Relaxed structures from a DFT study of these cases:
- Mo(CO)6 adsorbed on a full inhibitor layer of butylphosphonic acid (bound by BuPO3H2 → PC4H10O3* + ½ H2; 5.4 per nm²) on bare W(110)
- the reaction Mo(CO)6 → Mo(CO)5* + CO* at a full inhibitor layer of butylphosphonic acid (bound by BuPO3H2 → PC4H10O3* + ½ H2; 5.4 per nm²) on bare W(110)
- the reaction [C4H11O3P]* + Mo(CO)6 → [C4H11O3P]Mo(CO)5* + CO at a full inhibitor layer of butylphosphonic acid (bound by BuPO3H2 → PC4H10O3* + ½ H2; 5.4 per nm²) on bare W(110)
- Mo(CO)6 adsorbed on a full inhibitor layer of butylphosphonic acid (bound by BuPO3H2 → PC4H10O3* + ½ H2; 5.4 per nm²), less one molecule per cell, on bare W(110)
- the reaction [C4H10O3P]* + Mo(CO)6 → [C4H10O3P]Mo(CO)5* + CO at a full inhibitor layer of butylphosphonic acid (bound by BuPO3H2 → PC4H10O3* + ½ H2; 5.4 per nm²), less one molecule per cell, on bare W(110)
- the reaction Mo(CO)6 → Mo(CO)5* + CO* at a full inhibitor layer of butylphosphonic acid (bound by BuPO3H2 → PC4H10O3* + ½ H2; 5.4 per nm²), less one molecule per cell, on bare W(110)

They can include metastable forms and reference structures, such as a clean host or a free molecule. Learned potentials proposed many of the starting structures, and made any amorphous part.

A slab (C28H70O21P7W84), relaxed in r2SCAN+rVV10 with the first 42 atoms held:
210
Lattice="12.9382 0 0 -5.9863 11.47 0 0 0 30" pbc="T T F"
W 3.862 0.273 6
W 11.586 0.819 6
W 6.373 1.365 6
W 1.159 1.912 6
W 8.883 2.458 6
W 3.669 3.004 6
W -1.545 3.55 6
W 6.179 4.096 6
W 0.965 4.643 6
W 8.69 5.189 6
W 3.476 5.735 6
W -1.738 6.281 6
W 5.986 6.827 6
W 0.772 7.374 6
W 8.497 7.92 6
W 3.283 8.466 6
W -1.931 9.012 6
W 5.793 9.558 6
W 0.579 10.104 6
W -4.635 10.651 6
W 3.09 11.197 6
W 0 0 8.235
W 7.724 0.546 8.235
W 2.51 1.092 8.235
W 10.235 1.639 8.235
W 5.021 2.185 8.235
W -0.193 2.731 8.235
W 7.531 3.277 8.235
W 2.317 3.823 8.235
W 10.042 4.37 8.235
W 4.828 4.916 8.235
W -0.386 5.462 8.235
W 7.338 6.008 8.235
W 2.124 6.554 8.235
W -3.09 7.101 8.235
W 4.635 7.647 8.235
W -0.579 8.193 8.235
W 7.145 8.739 8.235
W 1.931 9.285 8.235
W -3.283 9.832 8.235
W 4.441 10.378 8.235
W -0.772 10.924 8.235
W -1.546 3.544 10.443
W 3.864 0.281 10.478
W 11.59 0.826 10.486
W 6.374 1.362 10.481
W 1.151 1.912 10.487
W 8.894 2.462 10.466
W 3.663 2.999 10.473
W 6.184 4.098 10.479
W 0.965 4.638 10.477
W 8.689 5.188 10.479
W 3.478 5.735 10.482
W -1.733 6.284 10.456
W 5.976 6.813 10.459
W 0.789 7.392 10.465
W 8.484 7.912 10.459
W 3.29 8.461 10.478
W -1.934 9.016 10.454
W 5.791 9.56 10.48
W 0.57 10.101 10.465
W -4.636 10.675 10.452
W 3.082 11.185 10.464
W -0.406 5.451 12.549
W 7.723 0.547 12.621
W 10.244 1.642 12.599
W 4.847 4.923 12.642
W 7.141 8.726 12.552
W -3.315 9.807 12.593
W 2.533 1.065 12.691
W 5.037 2.183 12.686
W -0.191 2.725 12.725
W 7.557 3.275 12.661
W 2.336 3.836 12.684
W 10.058 4.367 12.651
W 7.362 6.004 12.698
W 2.074 6.583 12.671
W -3.063 7.111 12.65
W 4.65 7.614 12.691
W -0.588 8.187 12.667
W 1.932 9.329 12.682
W 4.438 10.364 12.672
W -0.795 10.923 12.669
W 6.942 11.464 12.743
O 2.691 0.805 14.789
O 5.185 2.242 14.834
O 0.082 2.712 14.803
O -3.013 7.092 14.815
O -0.495 8.16 14.782
O 1.802 9.333 14.779
O 6.84 11.283 14.792
O 7.579 3.17 14.858
O 2.362 3.849 14.856
O 7.593 6.031 14.877
O 1.644 6.817 14.907
O -3.285 9.772 14.906
O 4.573 10.172 14.917
O -1.043 10.935 14.923
O 9.725 4.571 14.992
O 4.758 7.519 14.95
H 9.906 1.075 15.07
H 9.019 3.864 15.08
H 3.885 4.436 15.143
O 4.732 4.979 15.068
H -2.872 8.895 15.098
H 4.616 9.213 15.154
H 6.521 0.057 15.264
O 7.231 0.749 15.296
P 0.944 8.185 15.29
P -2.496 11.117 15.349
P 6.567 2.199 15.45
P 9.031 5.997 15.358
H 0.736 5.672 15.501
P 1.052 3.55 15.604
H 11.304 1.999 15.655
P 5.655 11.096 15.754
C 10.663 1.146 15.874
P 4.629 6.35 15.896
H 2.526 6.476 15.922
O 0.348 4.902 16.008
O 3.268 6.28 16.635
H 6.627 5.688 16.898
H 2.437 2.321 16.992
O 5.969 10.457 17.05
H 9.141 2.043 17.08
C 9.143 6.028 17.148
C 0.918 8.29 17.091
C -2.755 11.256 17.117
C 9.96 1.327 17.217
C 6.393 2.584 17.208
C 1.438 2.73 17.151
H -1.722 5.388 17.165
C 5.822 6.341 17.224
H 1.831 10.228 17.157
H -3.84 11.404 17.169
H 0.762 1.875 17.256
H 5.433 3.107 17.278
H 6.225 7.358 17.278
H 3.683 0.74 17.41
H 7.165 3.324 17.448
H -1.949 7.104 17.361
H -0.088 8.627 17.352
H 2.969 8.929 17.402
H 9.504 0.383 17.535
H 8.674 5.112 17.528
H 8.546 6.867 17.518
H 1.026 7.285 17.508
C -2.357 6.131 17.654
C 1.957 9.263 17.656
H -2.751 9.198 17.787
H 5.746 0.654 17.965
H 11.299 2.809 17.992
C -2.358 10.171 18.105
H 7.441 0.992 18.222
C 6.449 1.45 18.23
H 1.994 4.527 18.214
H -1.269 10.074 18.159
C 10.878 1.848 18.315
H 11.714 1.152 18.437
C 1.411 3.616 18.392
H 4.808 4.906 18.499
H 0.383 3.942 18.579
C 5.26 5.901 18.578
H 4.451 6.571 18.874
C -2.29 5.967 19.17
C 1.836 9.443 19.167
H -0.129 5.847 19.296
H 2.969 2.552 19.409
H -2.489 4.921 19.427
H 7.12 5.171 19.389
H 0.791 9.662 19.418
H -4.005 10.603 19.408
H 9.284 2.684 19.531
H -0.773 7.463 19.543
H 2.409 10.329 19.461
C -2.914 10.529 19.484
C 6.132 1.982 19.625
C 10.147 2.018 19.639
H 5.118 2.4 19.624
C 1.95 2.897 19.62
H -3.099 6.546 19.633
H 3.423 0.064 19.747
C 6.334 5.885 19.66
C -0.952 6.405 19.746
H 6.819 6.868 19.701
H 1.859 7.317 19.655
H 1.358 1.993 19.804
H 6.801 2.824 19.841
H 3.407 8.138 19.866
H 9.775 1.056 20.001
C 2.326 8.25 19.978
H 10.794 2.436 20.413
H -2.925 8.554 20.378
H 5.615 0.08 20.531
C -2.537 9.553 20.586
C 6.259 0.94 20.725
H 2.542 4.69 20.685
H -1.452 9.467 20.691
H 7.284 0.573 20.8
H -0.906 6.261 20.827
C 1.953 3.784 20.857
H 5.284 4.551 21.009
C 5.763 5.533 21.027
H 2.113 8.375 21.042
H 0.939 4.097 21.115
H 5.008 6.261 21.332
H -2.938 9.872 21.549
H 5.979 1.354 21.696
H 2.375 3.27 21.724
H 6.539 5.513 21.794

A slab (C34H70MoO27P7W84), relaxed in r2SCAN+rVV10 with the first 42 atoms held:
223
Lattice="12.9382 0 0 -5.9863 11.47 0 0 0 32.5" pbc="T T F"
W 3.862 0.273 6
W 11.586 0.819 6
W 6.373 1.365 6
W 1.159 1.912 6
W 8.883 2.458 6
W 3.669 3.004 6
W -1.545 3.55 6
W 6.179 4.096 6
W 0.965 4.643 6
W 8.69 5.189 6
W 3.476 5.735 6
W -1.738 6.281 6
W 5.986 6.827 6
W 0.772 7.374 6
W 8.497 7.92 6
W 3.283 8.466 6
W -1.931 9.012 6
W 5.793 9.558 6
W 0.579 10.104 6
W -4.635 10.651 6
W 3.09 11.197 6
W 0 0 8.235
W 7.724 0.546 8.235
W 2.51 1.092 8.235
W 10.235 1.639 8.235
W 5.021 2.185 8.235
W -0.193 2.731 8.235
W 7.531 3.277 8.235
W 2.317 3.823 8.235
W 10.042 4.37 8.235
W 4.828 4.916 8.235
W -0.386 5.462 8.235
W 7.338 6.008 8.235
W 2.124 6.554 8.235
W -3.09 7.101 8.235
W 4.635 7.647 8.235
W -0.579 8.193 8.235
W 7.145 8.739 8.235
W 1.931 9.285 8.235
W -3.283 9.832 8.235
W 4.441 10.378 8.235
W -0.772 10.924 8.235
W -1.544 3.539 10.448
W 3.859 0.281 10.477
W 11.59 0.822 10.489
W 6.373 1.361 10.476
W 1.147 1.91 10.481
W 8.9 2.459 10.464
W 3.667 3.008 10.474
W 6.187 4.096 10.472
W 0.972 4.645 10.467
W 8.695 5.187 10.477
W 3.481 5.742 10.473
W -1.733 6.29 10.455
W 5.973 6.803 10.468
W 0.787 7.401 10.458
W 8.484 7.913 10.463
W 3.285 8.459 10.478
W -1.939 9.02 10.457
W 5.788 9.553 10.48
W 0.567 10.101 10.466
W -4.638 10.673 10.456
W 3.083 11.184 10.469
W -0.397 5.458 12.531
W 7.709 0.539 12.614
W 10.238 1.638 12.621
W 7.567 3.271 12.642
W 2.329 3.851 12.642
W 7.137 8.722 12.558
W -3.323 9.809 12.608
W 2.523 1.071 12.69
W 5.032 2.183 12.679
W -0.184 2.732 12.704
W 10.074 4.374 12.658
W 4.858 4.907 12.702
W 7.385 6.005 12.691
W 2.072 6.589 12.67
W -3.054 7.118 12.662
W 4.643 7.615 12.71
W -0.589 8.187 12.679
W 1.926 9.335 12.698
W 4.429 10.344 12.661
W -0.806 10.922 12.669
W 6.939 11.463 12.721
O 2.688 0.832 14.781
H 9.601 0.989 14.805
O 5.172 2.219 14.797
O 7.561 3.176 14.822
O 5.069 4.97 14.766
O 7.621 6.049 14.848
O 1.695 6.806 14.816
O -0.468 8.128 14.782
O 1.793 9.32 14.806
O 6.805 11.331 14.814
O 0.065 2.611 14.876
O 2.211 3.868 14.945
O -2.983 7.078 14.854
O 4.709 7.487 14.927
O -1.04 10.949 14.907
H 10.975 2.135 15.038
O 9.724 4.558 14.977
O -3.284 9.813 14.962
O 4.548 10.197 14.991
H 9 3.865 15.057
H -2.86 8.945 15.16
H 4.68 9.24 15.212
H 6.527 0.059 15.266
O 7.227 0.762 15.285
H -0.445 5.189 15.275
P 0.976 8.125 15.288
P 6.547 2.21 15.426
H 2.81 4.514 15.441
P 9.041 5.99 15.374
P -2.48 11.164 15.361
C 10.428 1.297 15.482
H 2.509 6.333 15.626
P 5.525 11.334 15.637
P 0.858 3.542 15.722
P 4.709 6.142 15.671
O 0.069 4.869 16.05
O 3.282 5.806 16.252
H 8.955 2.338 16.637
C 9.825 1.708 16.83
H 6.57 5.438 16.849
C 5.777 6.13 17.116
C 0.962 8.075 17.083
O 5.768 11.099 17.091
C -2.68 11.428 17.124
H 2.217 0.059 17.205
C 6.344 2.635 17.168
H 2.448 2.705 17.178
H 5.344 3.079 17.202
H 11.088 3.392 17.225
C 9.053 5.926 17.165
H 6.241 7.116 17.182
H 9.452 0.818 17.347
H 3.706 0.967 17.284
C 1.389 2.94 17.321
H 0.505 10.162 17.298
H 7.042 3.453 17.371
H 8.74 4.913 17.44
H 1.724 7.362 17.402
H -0.007 7.661 17.38
H 0.885 1.984 17.49
H 8.278 6.598 17.521
H -2.198 7.227 17.467
H 2.189 9.804 17.466
H -1.8 5.528 17.618
O 3.951 8.355 17.567
C 10.771 2.478 17.739
O -4.592 8.817 17.694
C 1.198 9.437 17.734
H 11.668 1.881 17.914
C -2.568 6.271 17.853
H -2.457 9.463 18.019
H 5.84 0.726 18.055
H 1.371 4.924 18.212
C 4.697 8.924 18.224
C -2.173 10.498 18.217
H 7.504 1.202 18.301
C 6.48 1.584 18.266
C 7.522 9.372 18.267
H -1.088 10.516 18.255
H 4.833 4.681 18.397
C 1.21 3.886 18.515
C 5.155 5.724 18.45
H 4.25 6.296 18.656
H 9.2 3.397 18.927
H 0.178 3.819 18.871
C 10.117 2.817 19.071
Mo 5.903 10.249 19.149
C 1.007 9.4 19.249
H 3.193 3.778 19.3
H 7.011 5.242 19.437
C -2.768 6.362 19.364
H -3.824 11.11 19.432
H -0.053 9.225 19.452
H 9.838 1.912 19.612
C 6.098 2.201 19.61
H 5.054 2.53 19.556
C 2.181 3.538 19.639
C 6.14 5.889 19.601
H 6.527 6.914 19.596
H -3.442 7.198 19.579
H 1.613 7.342 19.623
C -2.747 10.963 19.557
H 10.78 3.397 19.717
H 9.651 5.467 19.716
H 1.231 10.387 19.659
H 3.646 0.486 19.782
H 2.162 2.461 19.822
H 6.69 3.11 19.755
H -0.926 7.417 19.793
C -0.199 0.447 19.962
H -0.803 5.67 19.957
C 1.804 8.345 20.01
H 2.879 8.521 19.966
C -1.462 6.526 20.123
C 4.257 10.898 20.141
O 0.126 1.406 20.504
H -2.964 9.047 20.54
H 5.713 0.366 20.706
C -2.518 10.026 20.731
C 6.287 1.288 20.81
H 1.915 5.366 20.778
C 6.231 9.247 20.799
O 3.383 11.163 20.84
H 7.334 1.015 20.937
C 1.879 4.284 20.929
H -1.457 9.871 20.936
H 5.117 4.571 20.987
C 5.508 5.591 20.952
H 4.674 6.271 21.144
H 1.52 8.348 21.064
H -1.628 6.618 21.198
H 0.884 4.029 21.299
H -2.975 10.424 21.638
H 5.957 1.781 21.727
H 2.599 4.036 21.71
H 6.223 5.71 21.766
O 6.45 8.647 21.763
C 12.363 0.01 23.348
O -5.445 11.349 23.42

A slab (C33H70MoO26P7W84), relaxed in r2SCAN+rVV10 with the first 42 atoms held:
221
Lattice="12.9382 0 0 -5.9863 11.47 0 0 0 32.5" pbc="T T F"
W 3.862 0.273 6
W 11.586 0.819 6
W 6.373 1.365 6
W 1.159 1.912 6
W 8.883 2.458 6
W 3.669 3.004 6
W -1.545 3.55 6
W 6.179 4.096 6
W 0.965 4.643 6
W 8.69 5.189 6
W 3.476 5.735 6
W -1.738 6.281 6
W 5.986 6.827 6
W 0.772 7.374 6
W 8.497 7.92 6
W 3.283 8.466 6
W -1.931 9.012 6
W 5.793 9.558 6
W 0.579 10.104 6
W -4.635 10.651 6
W 3.09 11.197 6
W 0 0 8.235
W 7.724 0.546 8.235
W 2.51 1.092 8.235
W 10.235 1.639 8.235
W 5.021 2.185 8.235
W -0.193 2.731 8.235
W 7.531 3.277 8.235
W 2.317 3.823 8.235
W 10.042 4.37 8.235
W 4.828 4.916 8.235
W -0.386 5.462 8.235
W 7.338 6.008 8.235
W 2.124 6.554 8.235
W -3.09 7.101 8.235
W 4.635 7.647 8.235
W -0.579 8.193 8.235
W 7.145 8.739 8.235
W 1.931 9.285 8.235
W -3.283 9.832 8.235
W 4.441 10.378 8.235
W -0.772 10.924 8.235
W -1.544 3.54 10.448
W 3.86 0.281 10.477
W 11.59 0.822 10.489
W 6.372 1.361 10.476
W 1.147 1.91 10.481
W 8.899 2.46 10.464
W 3.666 3.008 10.474
W 6.187 4.096 10.473
W 0.972 4.645 10.468
W 8.694 5.187 10.478
W 3.482 5.742 10.473
W -1.733 6.289 10.455
W 5.973 6.804 10.468
W 0.787 7.401 10.459
W 8.484 7.912 10.463
W 3.285 8.458 10.478
W -1.938 9.02 10.458
W 5.787 9.552 10.48
W 0.568 10.101 10.466
W -4.636 10.672 10.456
W 3.083 11.183 10.469
W -0.397 5.458 12.532
W 7.71 0.539 12.614
W 10.239 1.637 12.617
W 7.568 3.271 12.642
W 2.329 3.85 12.643
W 7.136 8.721 12.558
W -3.323 9.809 12.608
W 2.524 1.071 12.69
W 5.032 2.183 12.679
W -0.182 2.735 12.706
W 10.074 4.374 12.658
W 4.858 4.907 12.703
W 7.385 6.005 12.691
W 2.072 6.589 12.669
W -3.055 7.117 12.662
W 4.643 7.615 12.712
W -0.589 8.187 12.678
W 1.926 9.336 12.7
W 4.427 10.341 12.663
W -0.805 10.922 12.669
W 6.939 11.463 12.72
O 2.687 0.831 14.78
H 9.603 0.989 14.81
O 5.172 2.219 14.797
O 7.562 3.175 14.823
O 5.069 4.97 14.766
O 7.619 6.045 14.848
O 1.693 6.805 14.816
O -0.47 8.127 14.782
O 1.792 9.318 14.807
O 6.806 11.333 14.811
O 0.066 2.608 14.874
O 2.21 3.868 14.948
O -2.985 7.077 14.855
O 4.707 7.486 14.928
O -1.041 10.949 14.908
H 10.975 2.136 15.046
O 9.723 4.557 14.977
O -3.286 9.812 14.961
O 4.552 10.198 14.996
H 9 3.864 15.058
H -2.863 8.943 15.159
H 4.684 9.24 15.216
H 6.524 0.06 15.269
O 7.225 0.762 15.29
H -0.458 5.176 15.275
P 0.974 8.125 15.289
P 6.547 2.21 15.427
H 2.806 4.518 15.446
P 9.039 5.988 15.374
P -2.482 11.163 15.361
C 10.429 1.296 15.488
H 2.504 6.334 15.623
P 5.53 11.335 15.639
P 0.856 3.54 15.722
P 4.706 6.141 15.671
O 0.063 4.865 16.048
O 3.279 5.804 16.25
H 8.955 2.331 16.646
C 9.827 1.703 16.838
H 6.568 5.439 16.853
C 5.773 6.131 17.118
C 0.96 8.075 17.083
O 5.784 11.102 17.092
C -2.684 11.425 17.124
H 2.212 0.051 17.205
C 6.341 2.639 17.168
H 2.443 2.701 17.181
H 5.34 3.083 17.2
H 11.089 3.388 17.23
C 9.052 5.925 17.165
H 6.237 7.117 17.184
H 3.696 0.966 17.283
C 1.383 2.935 17.321
H 0.505 10.163 17.297
H 9.457 0.811 17.354
H 7.038 3.458 17.369
H 8.74 4.911 17.441
H 1.72 7.361 17.402
H -0.01 7.662 17.38
H 0.878 1.979 17.487
H 8.275 6.596 17.521
H -2.202 7.229 17.467
H 2.188 9.803 17.466
H -1.801 5.531 17.616
O 3.948 8.352 17.571
C 10.772 2.475 17.746
O -4.586 8.809 17.734
C 1.197 9.437 17.733
H 11.669 1.878 17.923
C -2.57 6.272 17.853
H -2.452 9.461 18.018
H 5.832 0.735 18.062
H 1.364 4.919 18.213
C 4.693 8.928 18.225
C -2.171 10.498 18.215
H -1.086 10.519 18.249
H 7.499 1.204 18.3
C 6.477 1.591 18.268
C 7.521 9.368 18.291
H 4.834 4.681 18.403
C 1.201 3.88 18.515
C 5.151 5.726 18.453
H 4.242 6.295 18.655
H 9.199 3.392 18.932
H 0.167 3.815 18.867
C 10.118 2.817 19.077
C 1.004 9.4 19.248
Mo 5.894 10.254 19.151
H 3.182 3.761 19.304
H 7.008 5.259 19.445
C -2.768 6.361 19.364
H -0.056 9.223 19.449
H -3.821 11.099 19.438
H 9.845 1.914 19.623
C 6.104 2.213 19.612
H 5.061 2.548 19.562
C 2.166 3.53 19.642
C 6.132 5.9 19.606
H 6.511 6.928 19.599
H -3.443 7.196 19.582
H 1.613 7.343 19.623
C -2.741 10.962 19.556
H 10.78 3.403 19.719
H 9.652 5.464 19.715
H 1.226 10.388 19.658
H 3.644 0.489 19.777
H 2.138 2.454 19.83
H 6.702 3.12 19.751
H -0.929 7.419 19.795
C -0.207 0.437 20
H -0.8 5.672 19.95
C 1.801 8.347 20.011
H 2.876 8.525 19.97
C -1.461 6.525 20.122
C 4.246 10.906 20.132
H -2.925 9.043 20.542
O 0.118 1.375 20.577
H 5.71 0.386 20.718
C -2.497 10.029 20.731
C 6.295 1.302 20.813
H 1.907 5.365 20.771
C 6.212 9.265 20.812
O 3.377 11.17 20.838
H 7.34 1.018 20.931
C 1.868 4.284 20.928
H -1.433 9.893 20.937
H 5.12 4.576 20.995
C 5.499 5.601 20.956
H 4.656 6.272 21.142
H 1.513 8.348 21.064
H -1.625 6.611 21.198
H 0.872 4.034 21.301
H -2.962 10.42 21.638
H 5.979 1.802 21.731
H 2.588 4.038 21.71
H 6.21 5.733 21.772
O 6.42 8.676 21.785
